Relaxed structures: Fm-3m BaS(100) on P42/mnm GeO2(100)

2 cells of BaS(100) on 3 of GeO2(100), with [011] along [010]; the film is strained by −2.6% and −4.5% in the plane and +1.5% along its normal. The learned potential PET-MAD placed the film on the substrate, for up to three pairs of terminations. DFT then relaxed up to 6 Å on each side of the interface, with the rest of the substrate held and the rest of the film rigid, and the same atoms of each slab alone.

The interface (12 Ba, 24 Ge, 48 O and 12 S atoms), relaxed in r2SCAN+rVV10:
96
Lattice="0 4.3996 0 -8.6258 0 0 0 0 50.4" pbc="T T F"
O -5.751 1.603 6.979
O -2.876 1.603 6.979
O -0.001 1.603 6.979
Ge -7.189 2.125 7.951
Ge -4.314 2.125 7.951
Ge -1.438 2.125 7.951
O -5.75 3.203 8.722
O -2.875 3.203 8.722
O 0 3.203 8.722
O -7.188 0.923 9.336
O -4.313 0.923 9.336
O -1.438 0.923 9.336
Ge -5.75 0.002 10.15
Ge -2.875 0.002 10.15
Ge 0 0.002 10.15
O -7.188 3.545 10.994
O -4.312 3.545 10.994
O -1.437 3.545 10.994
O -5.751 1.345 11.501
O -2.875 1.345 11.501
O 0 1.345 11.501
Ge -7.188 2.2 12.353
Ge -4.313 2.2 12.353
Ge -1.438 2.2 12.353
O -5.751 3.055 13.208
O -2.875 3.055 13.208
O 0 3.055 13.208
O -7.188 0.856 13.697
O -4.313 0.856 13.697
O -1.438 0.856 13.697
Ge -5.751 0 14.552
Ge -2.875 0 14.552
Ge 0 0 14.552
O -7.188 3.544 15.408
O -4.313 3.544 15.408
O -1.438 3.544 15.408
O -5.751 1.344 15.896
O -2.875 1.344 15.896
O 0 1.344 15.896
Ge -7.188 2.2 16.752
Ge -4.313 2.2 16.752
Ge -1.438 2.2 16.752
O -5.751 3.055 17.608
O -2.875 3.055 17.608
O 0 3.055 17.608
O -7.188 0.856 18.096
O -4.313 0.856 18.096
O -1.438 0.856 18.096
Ge -5.751 0 18.952
Ge -2.875 0 18.952
Ge 0 0 18.952
O -7.191 3.54 19.799
O -4.31 3.541 19.799
O -1.438 3.542 19.807
O -5.751 1.334 20.314
O -2.87 1.34 20.324
O -0.005 1.341 20.324
Ge -7.194 2.206 21.149
Ge -4.308 2.205 21.148
Ge -1.437 2.209 21.176
O -5.751 3.122 21.944
O -8.624 3.128 21.987
O -2.877 3.128 21.985
O -7.186 1.006 22.586
O -4.315 1.005 22.585
O -1.438 1.002 22.619
Ge -5.75 4.339 23.299
Ge -8.615 4.335 23.38
Ge -2.887 4.334 23.378
O -7.152 3.753 24.299
O -4.348 3.753 24.299
O -1.439 3.754 24.327
Ba -5.766 3.487 26.926
S -7.933 1.297 27.074
S -3.602 1.297 27.078
Ba -1.455 3.484 27.096
S -5.769 3.515 30.235
Ba -7.915 1.315 30.262
Ba -3.621 1.315 30.263
S -1.455 3.516 30.301
S -7.925 1.319 33.504
S -3.612 1.319 33.504
Ba -5.769 3.519 33.504
Ba -1.456 3.519 33.504
Ba -7.925 1.319 36.745
Ba -3.612 1.319 36.745
S -5.769 3.519 36.745
S -1.456 3.519 36.745
S -7.921 1.325 40
S -3.608 1.325 40
Ba -5.764 3.523 39.991
Ba -1.452 3.523 39.991
Ba -7.92 1.32 43.19
Ba -3.607 1.32 43.19
S -5.764 3.521 43.161
S -1.451 3.521 43.161

The strained slab of Fm-3m BaS(100) alone (12 Ba and 12 S atoms), relaxed in r2SCAN+rVV10:
24
Lattice="0 4.3996 0 -8.6258 0 0 0 0 30.24" pbc="T T F"
S -7.923 1.384 7.086
S -3.611 1.384 7.086
Ba -5.767 3.582 7.055
Ba -1.454 3.582 7.055
S -5.773 3.585 10.244
S -1.46 3.585 10.244
Ba -7.929 1.383 10.254
Ba -3.616 1.383 10.254
S -7.93 1.381 13.5
S -3.617 1.381 13.5
Ba -5.774 3.58 13.5
Ba -1.461 3.58 13.5
Ba -7.93 1.381 16.74
Ba -3.617 1.381 16.74
S -5.774 3.58 16.74
S -1.461 3.58 16.74
S -7.926 1.387 19.996
S -3.613 1.387 19.996
Ba -5.769 3.585 19.987
Ba -1.457 3.585 19.987
Ba -7.925 1.382 23.185
Ba -3.612 1.382 23.185
S -5.769 3.583 23.156
S -1.456 3.583 23.156
